Relaxed structures: Fm-3m CaF2(111) on I41/a CaMoO4(112)

4 cells of CaF2(111) on 1 of CaMoO4(112), with [1-21] along [11-1]; the film is strained by +1.5% and −4.0% in the plane and +1.6% along its normal. The learned potential PET-MAD placed the film on the substrate, for up to three pairs of terminations. DFT then relaxed up to 6 Å on each side of the interface, with the rest of the substrate held and the rest of the film rigid, and the same atoms of each slab alone.

The interface (36 Ca, 48 F, 12 Mo and 48 O atoms), relaxed in r2SCAN+rVV10:
144
Lattice="6.7466 0 0 0 7.3669 0 0 0 50.4" pbc="T T F"
O 0.285 5.673 6.646
O 3.98 5.946 7.524
O 1.812 0.419 7.735
O 4.414 1.514 7.931
Mo 3.428 0.049 8.31
Mo 0.093 5.457 8.311
Ca 6.725 1.691 8.503
Ca 3.581 3.761 8.463
O 5.882 3.93 8.49
O 1.693 5.052 9.014
O 6.147 6.93 9.112
O 2.087 2.25 9.69
O 3.428 7.096 10.082
O 6.048 2.196 10.662
O 3.881 4.05 10.756
O 6.459 5.115 11.189
Mo 2.087 1.847 11.426
Ca 2.083 5.545 11.407
Ca 5.431 7.329 11.424
Mo 5.467 3.674 11.462
O 1.089 0.394 11.654
O 3.683 1.529 12.137
O 1.447 3.289 12.244
O 4.102 5.852 12.788
O 5.434 3.356 13.2
O 1.346 5.91 13.734
O 5.854 0.327 13.844
O 1.703 1.457 14.283
Mo 0.714 0 14.537
Ca 4.087 1.842 14.537
Ca 0.714 3.683 14.537
Mo 4.087 5.525 14.537
O 3.097 4.068 14.791
O 5.693 5.198 15.23
O 3.455 6.983 15.34
O 6.113 2.169 15.874
O 0.698 7.04 16.287
O 3.357 2.226 16.82
O 1.118 4.011 16.93
O 3.714 5.141 17.369
Ca 2.724 0 17.623
Mo 6.098 1.842 17.623
Mo 2.724 3.683 17.623
Ca 6.098 5.525 17.623
O 5.108 0.384 17.877
O 0.958 1.515 18.316
O 5.465 3.299 18.426
O 1.377 5.852 18.96
O 2.709 3.356 19.372
O 5.367 5.92 19.919
O 3.137 0.346 20.032
O 5.712 1.465 20.511
Mo 4.73 -0.001 20.736
Ca 1.369 1.869 20.729
Ca 4.715 3.67 20.735
Mo 1.338 5.534 20.7
O 0.348 4.082 20.962
O 2.939 5.181 21.374
O 0.757 7.013 21.497
O 3.327 2.161 22.152
O 4.719 6.999 22.474
O 0.631 2.279 23.012
O 5.145 4.188 23.115
O 0.926 5.223 23.561
Ca 0.032 0.109 23.724
Ca 3.266 5.504 23.717
Mo 6.718 3.737 23.801
Mo 3.359 1.866 23.913
O 2.41 0.364 24.237
O 5.065 1.669 24.312
O 2.651 3.347 24.6
O 6.598 3.578 25.554
F 3.835 5.643 25.836
F 6.581 7.133 25.891
F 3.493 1.676 26.335
Ca 2.56 7.165 27.012
Ca 5.682 1.77 27.127
Ca 2.131 3.397 27.113
Ca 5.782 5.314 27.181
F 1.154 1.377 27.642
F 1.34 5.465 27.551
F 4.302 3.671 27.76
F 4.646 7.187 27.887
F 0.051 3.49 28.15
F 5.638 1.609 29.444
F 2.358 3.452 29.409
F 2.354 7.153 29.369
F 5.713 5.418 29.476
Ca 1.153 1.654 30.169
Ca 4.598 3.507 30.18
Ca 1.186 5.292 30.188
Ca 4.538 7.183 30.267
F 3.399 1.661 31.021
F 0.049 3.482 31.042
F 3.407 5.313 31.014
F 0.086 7.176 31.019
F 1.235 1.645 32.575
F 4.608 3.487 32.575
F 1.235 5.329 32.575
F 4.608 7.17 32.575
Ca 3.464 1.645 33.385
Ca 0.09 3.487 33.385
Ca 3.464 5.329 33.385
Ca 0.09 7.17 33.385
F 5.692 1.644 34.194
F 2.319 3.486 34.194
F 5.692 5.327 34.194
F 2.319 7.169 34.194
F 3.484 1.645 35.757
F 0.111 3.487 35.757
F 3.484 5.329 35.757
F 0.111 7.17 35.757
Ca 5.713 1.645 36.567
Ca 2.339 3.487 36.567
Ca 5.713 5.329 36.567
Ca 2.339 7.17 36.567
F 1.194 1.644 37.376
F 4.568 3.486 37.376
F 1.194 5.327 37.376
F 4.568 7.169 37.376
F 5.753 1.642 38.938
F 2.379 3.484 38.938
F 5.753 5.326 38.938
F 2.379 7.167 38.938
Ca 1.237 1.643 39.754
Ca 4.61 3.485 39.754
Ca 1.237 5.326 39.754
Ca 4.61 7.168 39.754
F 3.475 1.641 40.561
F 0.101 3.483 40.561
F 3.475 5.325 40.561
F 0.101 7.167 40.561
F 1.297 1.643 42.101
F 4.67 3.484 42.101
F 1.297 5.326 42.101
F 4.67 7.168 42.101
Ca 3.527 1.641 42.916
Ca 0.154 3.483 42.916
Ca 3.527 5.325 42.916
Ca 0.154 7.167 42.916
F 5.783 1.641 43.754
F 2.41 3.483 43.754
F 5.783 5.325 43.754
F 2.41 7.167 43.754

The strained slab of Fm-3m CaF2(111) alone (24 Ca and 48 F atoms), relaxed in r2SCAN+rVV10:
72
Lattice="6.7466 0 0 0 7.3669 0 0 0 30.72" pbc="T T F"
F 3.399 1.646 6.608
F 0.026 3.488 6.608
F 3.399 5.33 6.608
F 0.026 7.172 6.608
Ca 5.654 1.646 7.433
Ca 2.281 3.488 7.433
Ca 5.654 5.33 7.433
Ca 2.281 7.172 7.433
F 1.139 1.646 8.244
F 4.512 3.488 8.244
F 1.139 5.33 8.244
F 4.512 7.172 8.244
F 5.699 1.646 9.781
F 2.326 3.488 9.781
F 5.699 5.329 9.781
F 2.326 7.171 9.781
Ca 1.188 1.646 10.594
Ca 4.561 3.488 10.594
Ca 1.188 5.329 10.594
Ca 4.561 7.171 10.594
F 3.423 1.646 11.4
F 0.05 3.488 11.4
F 3.423 5.329 11.4
F 0.05 7.171 11.4
F 1.235 1.645 12.957
F 4.608 3.487 12.957
F 1.235 5.329 12.957
F 4.608 7.17 12.957
Ca 3.464 1.645 13.768
Ca 0.09 3.487 13.768
Ca 3.464 5.329 13.768
Ca 0.09 7.17 13.768
F 5.692 1.644 14.577
F 2.319 3.486 14.577
F 5.692 5.327 14.577
F 2.319 7.169 14.577
F 3.484 1.645 16.139
F 0.111 3.487 16.139
F 3.484 5.329 16.139
F 0.111 7.17 16.139
Ca 5.713 1.645 16.949
Ca 2.339 3.487 16.949
Ca 5.713 5.329 16.949
Ca 2.339 7.17 16.949
F 1.194 1.644 17.759
F 4.568 3.486 17.759
F 1.194 5.327 17.759
F 4.568 7.169 17.759
F 5.753 1.642 19.321
F 2.379 3.484 19.321
F 5.753 5.326 19.321
F 2.379 7.167 19.321
Ca 1.237 1.643 20.137
Ca 4.61 3.485 20.137
Ca 1.237 5.326 20.137
Ca 4.61 7.168 20.137
F 3.475 1.641 20.944
F 0.101 3.483 20.944
F 3.475 5.325 20.944
F 0.101 7.167 20.944
F 1.297 1.643 22.483
F 4.67 3.484 22.483
F 1.297 5.326 22.483
F 4.67 7.168 22.483
Ca 3.527 1.641 23.298
Ca 0.154 3.483 23.298
Ca 3.527 5.325 23.298
Ca 0.154 7.167 23.298
F 5.783 1.641 24.137
F 2.41 3.483 24.137
F 5.783 5.325 24.137
F 2.41 7.167 24.137
